Relaxed crystal structures

Co3Fe2GeO8 (R3m), relaxed in r2SCAN+U:
{"group": "R3m", "cell": {"a": 5.893, "c": 14.612}, "sites": [["Ge", "3a", 0, 0, 0.125], ["Fe", "3a", 0, 0, 0.8689], ["Fe", "3a", 0, 0, 0.5021], ["Co", "9b", 0.5024, 0.4976, -0.0033], ["O", "3a", 0, 0, 0.2474], ["O", "3a", 0, 0, 0.7408], ["O", "9b", 0.1658, 0.8342, 0.0845], ["O", "9b", 0.8258, 0.1742, 0.9114]]}

Mn3Fe2GeO8 (R3m), relaxed in r2SCAN+U:
{"group": "R3m", "cell": {"a": 5.993, "c": 15.025}, "sites": [["Ge", "3a", 0, 0, 0.125], ["Fe", "3a", 0, 0, 0.8654], ["Fe", "3a", 0, 0, 0.5015], ["Mn", "9b", 0.5021, 0.4979, -0.0043], ["O", "3a", 0, 0, 0.2429], ["O", "3a", 0, 0, 0.7417], ["O", "9b", 0.1635, 0.8365, 0.0845], ["O", "9b", 0.8257, 0.1743, 0.907]]}

Mn3Fe2SiO8 (R3m), relaxed in r2SCAN+U:
{"group": "R3m", "cell": {"a": 5.935, "c": 14.879}, "sites": [["Si", "3a", 0, 0, 0.125], ["Fe", "3a", 0, 0, 0.8661], ["Fe", "3a", 0, 0, 0.5026], ["Mn", "9b", 0.5005, 0.4995, -0.0033], ["O", "3a", 0, 0, 0.2361], ["O", "3a", 0, 0, 0.7418], ["O", "9b", 0.1542, 0.8458, 0.0872], ["O", "9b", 0.8254, 0.1746, 0.9082]]}

ZnMn3Fe2O8 (Imm2), relaxed in r2SCAN+U:
{"group": "Imm2", "cell": {"a": 5.908, "b": 5.845, "c": 8.897}, "sites": [["Zn", "2a", 0, 0, 0.125], ["Mn", "2b", 0, 0.5, 0.8808], ["Mn", "4d", 0, 0.2505, 0.5026], ["Fe", "4c", 0.2492, 0, 0.7517], ["O", "4d", 0, 0.2687, 0.2537], ["O", "4c", 0.2775, 0, 0.9897], ["O", "4d", 0, 0.2285, 0.7487], ["O", "4c", 0.2816, 0.5, 0.0169]]}

Mn3Fe2VO8 (R3m), relaxed in r2SCAN+U:
{"group": "R3m", "cell": {"a": 6.085, "c": 14.706}, "sites": [["V", "3a", 0, 0, 0.125], ["Fe", "3a", 0, 0, 0.873], ["Fe", "3a", 0, 0, 0.5028], ["Mn", "9b", 0.5042, 0.4958, -0.0022], ["O", "3a", 0, 0, 0.2443], ["O", "3a", 0, 0, 0.7447], ["O", "9b", 0.157, 0.843, 0.0853], ["O", "9b", 0.8291, 0.1709, 0.9141]]}

Mn3Fe2CrO8 (R3m), relaxed in r2SCAN+U:
{"group": "R3m", "cell": {"a": 5.994, "c": 14.941}, "sites": [["Cr", "3a", 0, 0, 0.125], ["Fe", "3a", 0, 0, 0.8677], ["Fe", "3a", 0, 0, 0.5022], ["Mn", "9b", 0.5015, 0.4985, -0.0027], ["O", "3a", 0, 0, 0.2438], ["O", "3a", 0, 0, 0.7432], ["O", "9b", 0.1659, 0.8341, 0.0858], ["O", "9b", 0.8258, 0.1742, 0.9094]]}

Mn3FeGaCrO8 (R3m), relaxed in r2SCAN+U:
{"group": "R3m", "cell": {"a": 5.971, "c": 14.923}, "sites": [["Cr", "3a", 0, 0, 0.125], ["Fe", "3a", 0, 0, 0.8667], ["Ga", "3a", 0, 0, 0.5], ["Mn", "9b", 0.5012, 0.4988, -0.0036], ["O", "3a", 0, 0, 0.2465], ["O", "3a", 0, 0, 0.7422], ["O", "9b", 0.1716, 0.8284, 0.0849], ["O", "9b", 0.8237, 0.1763, 0.9092]]}

LiFe2Cr3O8 (R3m), relaxed in r2SCAN+U:
{"group": "R3m", "cell": {"a": 5.893, "c": 14.364}, "sites": [["Li", "3a", 0, 0, 0.125], ["Fe", "3a", 0, 0, 0.8786], ["Fe", "3a", 0, 0, 0.4954], ["Cr", "9b", 0.4965, 0.5035, 0.0016], ["O", "3a", 0, 0, 0.2636], ["O", "3a", 0, 0, 0.7434], ["O", "9b", 0.1804, 0.8196, 0.078], ["O", "9b", 0.8229, 0.1771, 0.9211]]}

Mn3Fe2SiO8 (Imm2), relaxed in r2SCAN+U:
{"group": "Imm2", "cell": {"a": 6.015, "b": 5.919, "c": 8.545}, "sites": [["Si", "2a", 0, 0, 0.125], ["Mn", "2b", 0, 0.5, 0.8858], ["Mn", "4d", 0, 0.2544, 0.5021], ["Fe", "4c", 0.2379, 0, 0.7451], ["O", "4d", 0, 0.2332, 0.2401], ["O", "4c", 0.2251, 0, 0.0117], ["O", "4d", 0, 0.2264, 0.7538], ["O", "4c", 0.2623, 0.5, 0.0236]]}

Mn3Fe2SiO8 (P3m1), relaxed in r2SCAN+U:
{"group": "P3m1", "cell": {"a": 6.009, "c": 5.082}, "sites": [["Mn", "3d", 0.5003, 0.4997, 0], ["Fe", "1a", 0, 0, 0.5553], ["Si", "1b", "1/3", "2/3", 0.4408], ["Fe", "1c", "2/3", "1/3", 0.5626], ["O", "1b", "1/3", "2/3", 0.7612], ["O", "1c", "2/3", "1/3", 0.2079], ["O", "3d", 0.1876, 0.8124, 0.3099], ["O", "3d", 0.8315, 0.1685, 0.7452]]}
